Relaxed structures from a DFT study of Mg on Hf's site next to N on O's site in HfZrO4 (Pc)

They can include metastable forms and reference structures, such as a clean host or a free molecule. Learned potentials proposed many of the starting structures, and made any amorphous part.

A periodic cell (Hf23MgNO95Zr24, charge +3), relaxed in HSE06:
144
Lattice="-5.2703 -10.0914 5.0721 -5.2277 5.0457 -10.1443 5.2845 -5.0457 -10.1443" pbc="T T T"
Zr -0.105 -1.145 -17.747
O -1.388 -4.855 -16.476
O -1.355 0.225 -16.478
O -0.681 -2.175 -15.954
Hf -2.441 -6.287 -15.239
Hf 0.225 -3.803 -15.158
Hf -2.391 -1.17 -15.232
O -3.799 -5.27 -14.001
O -1.163 -4.898 -13.984
O -3.79 -0.185 -13.965
O -1.17 0.154 -13.947
O -4.514 -7.909 -13.425
O -1.872 -7.231 -13.433
O -4.443 -2.892 -13.377
O 0.733 -2.865 -13.373
O -1.884 -2.211 -13.432
Zr -2.677 -3.996 -12.836
Zr -2.755 -8.902 -12.669
Zr -5.376 -6.235 -12.674
Zr -0.092 -6.248 -12.678
Zr 2.516 -3.863 -12.657
Zr -0.138 -1.17 -12.669
Zr -2.736 1.188 -12.673
O -3.893 -5.13 -11.454
O -4.004 -10.255 -11.399
O -1.377 -9.887 -11.393
O 1.255 -5.241 -11.396
O 3.88 -4.899 -11.405
O -1.362 -4.83 -11.425
O -3.939 -0.252 -11.397
O -1.304 0.257 -11.397
O -3.319 -7.878 -10.866
O -0.689 -7.212 -10.882
O 1.872 -2.835 -10.869
O -0.926 -2.239 -10.892
O -5.887 -7.16 -10.796
O -5.176 -2.5 -10.77
O -3.312 2.15 -10.837
Hf 0.19 -3.869 -10.156
Hf -2.417 -11.233 -10.13
Hf -5.049 -8.9 -10.123
Hf 0.159 -8.897 -10.145
Hf -2.429 -6.199 -10.147
Hf 2.815 -6.225 -10.138
Mg -5.233 -4.582 -10.149
Hf -2.321 -0.966 -10.054
Hf -5.043 1.177 -10.128
N -4.269 -2.336 -9.941
O -3.813 -10.277 -8.872
O -1.19 -9.909 -8.865
O 1.431 -5.219 -8.892
O -1.175 -4.869 -8.877
O 4.072 -4.867 -8.893
O -6.495 0.241 -8.859
O -1.18 0.22 -8.855
O -3.807 -5.245 -8.824
O -6.517 -4.947 -8.796
O -4.507 -2.869 -8.842
O -3.853 -0.165 -8.804
O -1.893 -12.285 -8.352
O 0.695 -2.859 -8.352
O -7.038 -2.189 -8.388
O -1.959 -2.195 -8.377
O -4.537 -7.937 -8.297
O 0.715 -7.9 -8.342
O -7.157 -7.273 -8.327
O -1.895 -7.226 -8.335
O 3.333 -7.181 -8.32
O -4.555 2.198 -8.349
Zr -0.162 -11.285 -7.584
Zr -2.761 -8.911 -7.608
Zr 2.453 -8.841 -7.589
Zr -5.4 -6.252 -7.558
Zr -0.129 -6.237 -7.6
Zr -7.999 -3.901 -7.63
Zr -2.674 -3.946 -7.566
Zr 2.484 -3.87 -7.627
Zr -0.143 -1.195 -7.571
Zr -5.488 -1.006 -7.491
Zr -2.786 1.25 -7.537
O -4.018 -10.295 -6.318
O 1.222 -10.276 -6.341
O -1.395 -9.908 -6.321
O -9.273 -5.262 -6.34
O -4 -5.218 -6.301
O 1.244 -5.229 -6.339
O -1.385 -4.878 -6.314
O -6.641 -4.847 -6.297
O -4.065 -0.117 -6.277
O -1.44 0.166 -6.325
O -3.424 -2.783 -5.975
O -0.74 -12.318 -5.821
O -3.308 -7.903 -5.779
O 1.923 -7.907 -5.781
O -0.684 -7.219 -5.759
O -8.608 -2.875 -5.836
O 1.911 -2.849 -5.824
O -5.982 -2.202 -5.847
O -0.747 -2.218 -5.821
O -3.343 2.229 -5.774
O -5.95 -7.21 -5.748
Hf 0.188 -13.98 -5.078
Hf -2.445 -11.269 -5.059
Hf -5.011 -8.883 -5.065
Hf 0.175 -8.929 -5.073
Hf -7.697 -6.216 -5.054
Hf -5.065 -3.881 -5.058
Hf 0.205 -3.853 -5.083
Hf -2.474 -1.179 -5.071
Hf -2.429 -6.245 -5.022
O -3.829 -10.279 -3.794
O -1.179 -9.921 -3.805
O -9.077 -5.217 -3.804
O -3.786 -5.211 -3.776
O -6.439 -4.863 -3.791
O -1.171 -4.848 -3.8
O -3.812 -0.166 -3.783
O -1.191 0.179 -3.809
O -1.906 -12.28 -3.264
O -4.51 -7.889 -3.264
O -4.494 -2.862 -3.29
O 0.726 -2.879 -3.278
O -1.921 -2.211 -3.306
O -7.185 -7.204 -3.237
O -1.826 -7.247 -3.219
Zr -0.057 -6.197 -2.662
Zr -2.769 -8.936 -2.528
Zr -5.405 -6.223 -2.527
Zr -2.747 -3.882 -2.485
Zr -0.165 -1.196 -2.547
O -4.088 -10.25 -1.25
O -1.485 -9.997 -1.293
O -4.056 -5.219 -1.234
O -1.353 -5.161 -1.218
O -0.771 -2.29 -0.785
O -3.226 -7.899 -0.713
O -5.961 -7.236 -0.735
O -3.342 -2.889 -0.712
Hf -2.503 -11.285 0.025
Hf -5.093 -8.909 0.017
Hf -2.605 -6.183 0.118
O -3.871 -10.282 1.27
O -3.883 -5.193 1.294
O -4.485 -7.861 1.751

A periodic cell (Hf23MgNO95Zr24, charge +2, net moment 1 μB), relaxed in HSE06:
144
Lattice="-5.2703 -10.0914 5.0721 -5.2277 5.0457 -10.1443 5.2845 -5.0457 -10.1443" pbc="T T T"
Zr -0.108 -1.149 -17.744
O -1.376 -4.862 -16.484
O -1.364 0.21 -16.473
O -0.685 -2.183 -15.949
Hf -2.423 -6.278 -15.259
Hf 0.219 -3.829 -15.182
Hf -2.4 -1.178 -15.223
O -3.794 -5.274 -14.012
O -1.166 -4.897 -13.981
O -3.793 -0.195 -13.955
O -1.169 0.148 -13.945
O -4.52 -7.912 -13.416
O -1.875 -7.23 -13.438
O -4.449 -2.899 -13.378
O 0.723 -2.873 -13.385
O -1.897 -2.211 -13.414
Zr -2.693 -4.001 -12.829
Zr -2.756 -8.898 -12.672
Zr -0.099 -6.253 -12.678
Zr -5.374 -6.23 -12.66
Zr 2.507 -3.866 -12.666
Zr -0.141 -1.182 -12.664
Zr -2.737 1.185 -12.674
O -3.913 -5.141 -11.459
O -4.006 -10.26 -11.398
O -1.378 -9.891 -11.396
O 1.249 -5.24 -11.399
O 3.872 -4.889 -11.406
O -1.374 -4.834 -11.425
O -3.942 -0.225 -11.398
O -1.319 0.245 -11.395
O -3.325 -7.881 -10.869
O -0.693 -7.217 -10.88
O 1.874 -2.835 -10.876
O -0.899 -2.24 -10.888
O -3.31 2.171 -10.853
O -5.912 -7.199 -10.823
O -5.294 -2.396 -10.704
Mg -5.223 -4.405 -10.151
Hf 0.189 -3.87 -10.155
Hf -2.42 -11.238 -10.132
Hf -5.053 -8.908 -10.124
Hf 0.171 -8.899 -10.145
Hf -2.447 -6.194 -10.15
Hf 2.818 -6.225 -10.139
Hf -2.344 -0.998 -10.053
Hf -5.031 1.185 -10.13
N -4.198 -2.369 -9.957
O -3.809 -10.278 -8.871
O -1.182 -9.913 -8.869
O 1.43 -5.222 -8.889
O -1.187 -4.865 -8.883
O 4.071 -4.87 -8.889
O -6.453 0.215 -8.867
O -1.169 0.209 -8.859
O -3.82 -5.244 -8.846
O -6.514 -4.926 -8.818
O -3.811 -0.107 -8.809
O -4.496 -2.747 -8.699
O 0.704 -2.863 -8.354
O -1.926 -2.186 -8.357
O -1.905 -12.281 -8.349
O -4.538 -7.935 -8.305
O 0.715 -7.907 -8.336
O -7.155 -7.268 -8.336
O -1.901 -7.227 -8.338
O 3.336 -7.197 -8.326
O -7.123 -2.16 -8.325
O -4.548 2.218 -8.35
Zr -0.158 -11.289 -7.591
Zr -2.765 -8.909 -7.606
Zr 2.471 -8.862 -7.588
Zr -5.402 -6.235 -7.586
Zr -0.138 -6.234 -7.605
Zr -8.009 -3.897 -7.629
Zr -2.718 -3.925 -7.603
Zr 2.484 -3.867 -7.618
Zr -0.136 -1.195 -7.575
Zr -5.44 -1.067 -7.544
Zr -2.773 1.248 -7.544
O 1.223 -10.278 -6.351
O -4.024 -10.291 -6.319
O -1.396 -9.909 -6.324
O -9.28 -5.254 -6.339
O -4.01 -5.219 -6.316
O 1.236 -5.235 -6.335
O -1.398 -4.87 -6.328
O -6.644 -4.849 -6.308
O -4.055 -0.137 -6.293
O -1.428 0.17 -6.325
O -3.402 -2.802 -5.943
O -0.736 -12.311 -5.819
O -3.306 -7.904 -5.776
O 1.926 -7.916 -5.781
O -5.947 -7.21 -5.762
O -0.686 -7.224 -5.767
O -8.606 -2.876 -5.821
O 1.907 -2.852 -5.82
O -5.963 -2.206 -5.845
O -0.731 -2.207 -5.804
O -3.345 2.221 -5.773
Hf 0.187 -13.975 -5.073
Hf -2.445 -11.27 -5.061
Hf -5.023 -8.884 -5.066
Hf 0.176 -8.932 -5.078
Hf -7.693 -6.212 -5.06
Hf -5.062 -3.882 -5.061
Hf 0.196 -3.862 -5.079
Hf -2.466 -1.183 -5.075
Hf -2.423 -6.235 -5.033
O -3.822 -10.279 -3.795
O -1.178 -9.921 -3.806
O -9.073 -5.213 -3.805
O -3.786 -5.216 -3.784
O -6.436 -4.861 -3.795
O -1.168 -4.864 -3.8
O -3.818 -0.175 -3.791
O -1.197 0.178 -3.81
O -1.911 -12.283 -3.271
O -4.514 -7.893 -3.258
O -4.504 -2.868 -3.284
O 0.72 -2.884 -3.272
O -1.922 -2.21 -3.299
O -7.176 -7.203 -3.249
O -1.834 -7.244 -3.208
Zr -0.06 -6.217 -2.613
Zr -2.765 -8.936 -2.527
Zr -5.401 -6.221 -2.528
Zr -2.744 -3.888 -2.49
Zr -0.163 -1.195 -2.546
O -4.076 -10.249 -1.252
O -1.474 -9.996 -1.294
O -4.049 -5.224 -1.239
O -1.369 -5.087 -1.232
O -0.76 -2.265 -0.77
O -3.225 -7.902 -0.699
O -5.963 -7.239 -0.735
O -3.343 -2.882 -0.715
Hf -2.486 -11.279 0.019
Hf -5.093 -8.915 0.014
Hf -2.555 -6.19 0.107
O -3.873 -10.29 1.267
O -3.858 -5.201 1.277
O -4.524 -7.886 1.768

A periodic cell (Hf23MgNO95Zr24, charge +3), relaxed in DD-r2SCAN (20.5% exact exchange):
144
Lattice="-5.2573 -10.0683 5.0593 -5.2122 5.0342 -10.1186 5.2723 -5.0342 -10.1186" pbc="T T T"
Zr -0.1 -1.144 -17.701
O -1.37 -4.843 -16.432
O -1.34 0.227 -16.436
O -0.672 -2.168 -15.902
Hf -2.431 -6.268 -15.198
Hf -2.383 -1.165 -15.195
Hf 0.227 -3.801 -15.123
O -3.791 -5.264 -13.961
O -1.162 -4.882 -13.951
O -3.783 -0.191 -13.935
O -1.171 0.162 -13.915
O -4.508 -7.902 -13.381
O -1.872 -7.205 -13.388
O -1.885 -2.194 -13.39
O -4.438 -2.896 -13.332
O 0.725 -2.872 -13.332
Zr -2.666 -3.981 -12.799
Zr -2.744 -8.885 -12.638
Zr -5.357 -6.218 -12.64
Zr -0.089 -6.234 -12.646
Zr 2.513 -3.857 -12.626
Zr -0.132 -1.168 -12.64
Zr -2.725 1.181 -12.643
O -3.983 -10.236 -11.369
O -1.364 -9.864 -11.364
O 1.262 -5.234 -11.367
O -3.876 -5.112 -11.416
O 3.879 -4.885 -11.376
O -1.348 -4.823 -11.397
O -3.92 -0.26 -11.369
O -1.292 0.254 -11.368
O -0.922 -2.24 -10.858
O -3.307 -7.862 -10.829
O -0.681 -7.195 -10.839
O -5.868 -7.142 -10.756
O 1.872 -2.833 -10.83
O -3.297 2.137 -10.796
O -5.191 -2.481 -10.725
Hf -2.409 -11.208 -10.106
Hf -5.034 -8.883 -10.098
Hf 0.163 -8.88 -10.118
Hf -2.42 -6.185 -10.12
Hf 2.811 -6.211 -10.113
Mg -5.216 -4.566 -10.121
Hf 0.192 -3.866 -10.131
Hf -5.03 1.168 -10.103
Hf -2.314 -0.967 -10.034
N -4.267 -2.337 -9.914
O -3.808 -10.262 -8.853
O 1.422 -5.217 -8.872
O -1.176 -4.853 -8.858
O 4.056 -4.851 -8.872
O -1.19 -9.882 -8.845
O -3.804 -5.239 -8.804
O -6.5 -4.929 -8.779
O -4.497 -2.865 -8.811
O -3.846 -0.176 -8.788
O -6.476 0.238 -8.837
O -1.183 0.224 -8.836
O -7.025 -2.18 -8.356
O -1.958 -2.183 -8.351
O -1.895 -12.247 -8.321
O -4.531 -7.931 -8.267
O 0.707 -7.897 -8.307
O -7.146 -7.245 -8.294
O -1.896 -7.2 -8.302
O 3.32 -7.159 -8.289
O 0.688 -2.865 -8.322
O -4.548 2.179 -8.319
Zr -0.158 -11.26 -7.565
Zr -2.752 -8.894 -7.588
Zr 2.453 -8.827 -7.567
Zr -0.125 -6.223 -7.581
Zr -7.977 -3.895 -7.609
Zr 2.481 -3.863 -7.608
Zr -0.139 -1.193 -7.553
Zr -5.383 -6.237 -7.54
Zr -2.667 -3.937 -7.549
Zr -5.463 -1.014 -7.473
Zr -2.774 1.243 -7.521
O -3.999 -10.276 -6.301
O 1.23 -10.258 -6.321
O -1.381 -9.882 -6.303
O -9.241 -5.256 -6.322
O -3.982 -5.211 -6.284
O 1.249 -5.221 -6.323
O -1.374 -4.864 -6.299
O -6.616 -4.836 -6.282
O -4.042 -0.122 -6.263
O -1.425 0.168 -6.309
O -3.416 -2.777 -5.955
O -0.734 -12.288 -5.794
O -3.295 -7.89 -5.752
O 1.924 -7.895 -5.752
O -8.581 -2.873 -5.807
O 1.91 -2.848 -5.797
O -5.963 -2.197 -5.818
O -0.743 -2.213 -5.796
O -5.93 -7.193 -5.721
O -0.676 -7.199 -5.729
O -3.329 2.218 -5.749
Hf 0.188 -13.951 -5.064
Hf -4.998 -8.867 -5.051
Hf 0.176 -8.912 -5.059
Hf 0.205 -3.849 -5.07
Hf -2.465 -1.175 -5.059
Hf -2.437 -11.243 -5.046
Hf -7.677 -6.204 -5.042
Hf -2.423 -6.228 -5.011
Hf -5.052 -3.877 -5.043
O -3.825 -10.266 -3.787
O -1.182 -9.892 -3.797
O -9.059 -5.214 -3.797
O -3.782 -5.209 -3.768
O -6.429 -4.846 -3.784
O -1.175 -4.833 -3.793
O -3.808 -0.175 -3.778
O -1.194 0.185 -3.802
O -4.488 -2.869 -3.272
O 0.716 -2.886 -3.259
O -1.923 -2.198 -3.291
O -1.906 -12.243 -3.246
O -4.508 -7.885 -3.244
O -7.173 -7.178 -3.22
O -1.832 -7.222 -3.201
Zr -0.059 -6.186 -2.654
Zr -2.761 -8.918 -2.522
Zr -5.388 -6.208 -2.52
Zr -2.737 -3.876 -2.477
Zr -0.163 -1.193 -2.541
O -1.472 -9.97 -1.288
O -4.067 -10.233 -1.246
O -4.037 -5.213 -1.23
O -1.342 -5.141 -1.212
O -0.766 -2.283 -0.772
O -3.216 -7.887 -0.698
O -5.942 -7.217 -0.72
O -3.33 -2.887 -0.696
Hf -2.495 -11.257 0.024
Hf -5.079 -8.892 0.015
Hf -2.593 -6.171 0.116
O -3.867 -10.267 1.265
O -3.874 -5.192 1.289
O -4.483 -7.856 1.758

A periodic cell (Hf23MgNO95Zr24, charge +2, net moment 1 μB), relaxed in DD-r2SCAN (20.5% exact exchange):
144
Lattice="-5.2573 -10.0683 5.0593 -5.2122 5.0342 -10.1186 5.2723 -5.0342 -10.1186" pbc="T T T"
Zr -0.103 -1.146 -17.698
O -1.36 -4.846 -16.438
O -1.349 0.213 -16.43
O -0.676 -2.173 -15.895
Hf -2.414 -6.259 -15.216
Hf -2.392 -1.172 -15.185
Hf 0.22 -3.823 -15.144
O -3.788 -5.266 -13.972
O -1.165 -4.879 -13.947
O -3.787 -0.199 -13.923
O -1.169 0.157 -13.911
O -4.513 -7.904 -13.371
O -1.875 -7.203 -13.391
O -1.897 -2.193 -13.371
O -4.444 -2.9 -13.332
O 0.716 -2.878 -13.34
Zr -2.683 -3.985 -12.791
Zr -2.744 -8.88 -12.64
Zr -5.355 -6.212 -12.626
Zr -0.095 -6.238 -12.644
Zr 2.504 -3.858 -12.634
Zr -0.135 -1.178 -12.633
Zr -2.726 1.181 -12.643
O -3.984 -10.24 -11.367
O -1.363 -9.865 -11.366
O 1.256 -5.231 -11.368
O -3.897 -5.125 -11.421
O 3.872 -4.874 -11.375
O -1.36 -4.824 -11.395
O -3.922 -0.232 -11.367
O -1.307 0.245 -11.364
O -0.896 -2.238 -10.852
O -3.311 -7.865 -10.83
O -5.892 -7.18 -10.782
O -0.685 -7.198 -10.836
O 1.874 -2.83 -10.836
O -3.295 2.16 -10.811
O -5.309 -2.377 -10.664
Hf -2.411 -11.211 -10.106
Hf -5.038 -8.89 -10.098
Hf 0.175 -8.882 -10.117
Hf -2.438 -6.179 -10.122
Hf 2.813 -6.208 -10.112
Mg -5.207 -4.39 -10.123
Hf 0.19 -3.865 -10.128
Hf -5.018 1.179 -10.104
Hf -2.337 -0.994 -10.03
N -4.2 -2.371 -9.932
O -3.804 -10.262 -8.85
O 1.421 -5.218 -8.867
O 4.055 -4.852 -8.867
O -1.188 -4.848 -8.863
O -1.182 -9.884 -8.848
O -3.815 -5.237 -8.825
O -6.498 -4.906 -8.799
O -3.804 -0.117 -8.79
O -6.436 0.217 -8.843
O -1.173 0.216 -8.839
O -4.489 -2.75 -8.671
O -1.906 -12.242 -8.317
O -4.532 -7.927 -8.274
O 0.708 -7.902 -8.301
O -7.143 -7.238 -8.302
O -1.902 -7.199 -8.303
O 3.322 -7.172 -8.294
O 0.696 -2.867 -8.323
O -1.927 -2.172 -8.331
O -7.109 -2.147 -8.289
O -4.541 2.2 -8.317
Zr -0.153 -11.262 -7.571
Zr -2.755 -8.891 -7.585
Zr 2.47 -8.846 -7.567
Zr -5.385 -6.219 -7.568
Zr -0.134 -6.219 -7.585
Zr -7.986 -3.889 -7.607
Zr -2.71 -3.915 -7.584
Zr 2.481 -3.858 -7.598
Zr -0.133 -1.191 -7.556
Zr -5.418 -1.068 -7.522
Zr -2.762 1.244 -7.526
O -4.004 -10.27 -6.301
O 1.231 -10.259 -6.331
O -1.382 -9.882 -6.306
O -9.246 -5.246 -6.32
O -3.99 -5.211 -6.298
O 1.242 -5.226 -6.318
O -1.386 -4.854 -6.312
O -6.618 -4.836 -6.291
O -4.033 -0.139 -6.276
O -1.414 0.174 -6.308
O -3.392 -2.796 -5.92
O -0.729 -12.279 -5.791
O 1.926 -7.902 -5.751
O -8.578 -2.873 -5.79
O 1.907 -2.849 -5.792
O -5.943 -2.198 -5.814
O -0.726 -2.199 -5.778
O -3.293 -7.89 -5.747
O -5.927 -7.191 -5.734
O -0.679 -7.202 -5.736
O -3.33 2.212 -5.745
Hf 0.187 -13.944 -5.059
Hf -5.01 -8.865 -5.051
Hf 0.178 -8.913 -5.063
Hf 0.196 -3.856 -5.065
Hf -2.458 -1.177 -5.061
Hf -2.436 -11.242 -5.047
Hf -7.672 -6.197 -5.047
Hf -2.417 -6.217 -5.021
Hf -5.049 -3.875 -5.046
O -3.819 -10.263 -3.787
O -1.18 -9.89 -3.798
O -9.055 -5.209 -3.797
O -3.783 -5.212 -3.776
O -6.426 -4.843 -3.787
O -1.173 -4.846 -3.792
O -3.813 -0.182 -3.783
O -1.2 0.185 -3.802
O -1.911 -12.243 -3.252
O -4.499 -2.873 -3.264
O 0.71 -2.888 -3.251
O -1.924 -2.195 -3.281
O -4.511 -7.888 -3.237
O -7.164 -7.176 -3.23
O -1.84 -7.216 -3.189
Zr -0.063 -6.203 -2.605
Zr -2.755 -8.917 -2.519
Zr -5.384 -6.205 -2.52
Zr -2.734 -3.88 -2.482
Zr -0.161 -1.19 -2.538
O -1.462 -9.969 -1.288
O -4.056 -10.23 -1.247
O -4.028 -5.218 -1.234
O -1.356 -5.063 -1.225
O -0.754 -2.254 -0.754
O -3.214 -7.89 -0.681
O -5.943 -7.219 -0.719
O -3.33 -2.878 -0.699
Hf -2.479 -11.25 0.019
Hf -5.078 -8.896 0.015
Hf -2.539 -6.178 0.106
O -3.869 -10.274 1.263
O -3.849 -5.199 1.271
O -4.52 -7.88 1.776

A periodic cell (Hf23MgNO95Zr24, charge +3), relaxed in r2SCAN:
144
Lattice="-5.2808 -10.1022 5.078 -5.2348 5.0511 -10.1561 5.2962 -5.0511 -10.1561" pbc="T T T"
Zr -0.098 -1.148 -17.77
O -1.378 -4.861 -16.493
O -1.348 0.227 -16.494
O -0.674 -2.179 -15.958
Hf -2.44 -6.29 -15.258
Hf -2.392 -1.171 -15.253
Hf 0.231 -3.814 -15.181
O -3.804 -5.286 -14.014
O -1.161 -4.896 -14.004
O -3.794 -0.195 -13.987
O -1.171 0.164 -13.968
O -4.532 -7.932 -13.43
O -1.884 -7.227 -13.439
O -4.462 -2.91 -13.383
O 0.725 -2.884 -13.382
O -1.899 -2.197 -13.434
Zr -2.678 -3.996 -12.847
Zr -2.754 -8.914 -12.687
Zr -0.088 -6.255 -12.696
Zr -5.378 -6.24 -12.687
Zr 2.526 -3.87 -12.675
Zr -0.132 -1.171 -12.689
Zr -2.736 1.183 -12.693
O -3.894 -5.129 -11.455
O -4.003 -10.271 -11.408
O -1.372 -9.895 -11.403
O 1.265 -5.254 -11.406
O 3.893 -4.901 -11.414
O -1.355 -4.837 -11.436
O -3.938 -0.254 -11.41
O -1.299 0.257 -11.408
O -3.322 -7.885 -10.868
O -0.685 -7.222 -10.877
O 1.88 -2.84 -10.867
O -0.922 -2.248 -10.891
O -5.897 -7.174 -10.798
O -5.222 -2.476 -10.775
O -3.312 2.15 -10.835
Hf 0.165 -8.911 -10.159
Hf -2.43 -6.203 -10.161
Hf 2.825 -6.232 -10.153
Mg -5.239 -4.559 -10.158
Hf 0.195 -3.879 -10.171
Hf -2.417 -11.244 -10.145
Hf -5.055 -8.914 -10.139
Hf -2.324 -0.973 -10.072
Hf -5.049 1.173 -10.145
N -4.275 -2.334 -9.955
O -3.819 -10.299 -8.885
O -1.189 -9.913 -8.877
O 1.433 -5.237 -8.905
O -1.178 -4.867 -8.892
O 4.079 -4.866 -8.905
O -6.5 0.243 -8.871
O -1.187 0.225 -8.87
O -3.818 -5.259 -8.835
O -6.526 -4.944 -8.809
O -4.516 -2.887 -8.844
O -3.861 -0.178 -8.819
O -1.908 -12.286 -8.352
O 0.689 -2.878 -8.352
O -7.057 -2.19 -8.39
O -1.968 -2.187 -8.378
O -4.572 2.184 -8.351
O -4.555 -7.96 -8.299
O 0.706 -7.927 -8.339
O -7.181 -7.268 -8.326
O -1.91 -7.222 -8.334
O 3.331 -7.18 -8.32
Zr -0.157 -11.299 -7.595
Zr -2.762 -8.924 -7.618
Zr 2.465 -8.856 -7.6
Zr -5.407 -6.26 -7.569
Zr -0.126 -6.244 -7.613
Zr -8.013 -3.912 -7.64
Zr -2.679 -3.947 -7.578
Zr 2.494 -3.877 -7.638
Zr -0.139 -1.197 -7.584
Zr -5.486 -1.018 -7.505
Zr -2.785 1.248 -7.55
O -4.019 -10.312 -6.321
O 1.232 -10.294 -6.343
O -1.391 -9.915 -6.323
O -9.285 -5.274 -6.343
O -4.004 -5.228 -6.304
O 1.253 -5.242 -6.344
O -6.649 -4.852 -6.3
O -1.382 -4.881 -6.319
O -4.061 -0.125 -6.282
O -1.433 0.17 -6.329
O -3.426 -2.786 -5.968
O -0.738 -12.332 -5.814
O -3.312 -7.913 -5.771
O 1.935 -7.922 -5.771
O -0.679 -7.228 -5.751
O -8.618 -2.88 -5.826
O 1.919 -2.857 -5.816
O -5.988 -2.208 -5.839
O -0.744 -2.221 -5.813
O -3.342 2.227 -5.768
O -5.957 -7.219 -5.739
Hf 0.19 -13.998 -5.086
Hf -2.446 -11.281 -5.067
Hf -5.02 -8.898 -5.072
Hf 0.178 -8.943 -5.081
Hf -7.71 -6.224 -5.062
Hf -5.073 -3.89 -5.064
Hf 0.208 -3.863 -5.091
Hf -2.474 -1.179 -5.081
Hf -2.43 -6.249 -5.032
O -3.838 -10.303 -3.8
O -1.182 -9.924 -3.81
O -9.095 -5.234 -3.811
O -3.794 -5.23 -3.782
O -6.452 -4.86 -3.796
O -1.176 -4.846 -3.807
O -3.818 -0.178 -3.791
O -1.194 0.189 -3.816
O -1.918 -12.282 -3.259
O -4.534 -7.916 -3.255
O -4.513 -2.882 -3.283
O 0.715 -2.898 -3.272
O -1.936 -2.202 -3.302
O -7.208 -7.2 -3.231
O -1.844 -7.244 -3.215
Zr -0.057 -6.207 -2.663
Zr -0.162 -1.198 -2.554
Zr -2.771 -8.948 -2.534
Zr -5.41 -6.23 -2.532
Zr -2.747 -3.889 -2.489
O -1.481 -10.003 -1.288
O -4.087 -10.268 -1.248
O -4.058 -5.231 -1.232
O -1.35 -5.154 -1.216
O -0.77 -2.292 -0.772
O -3.23 -7.911 -0.698
O -5.968 -7.244 -0.719
O -3.344 -2.895 -0.696
Hf -2.504 -11.296 0.021
Hf -5.1 -8.922 0.013
Hf -2.599 -6.19 0.112
O -3.88 -10.307 1.27
O -3.886 -5.215 1.293
O -4.507 -7.889 1.767
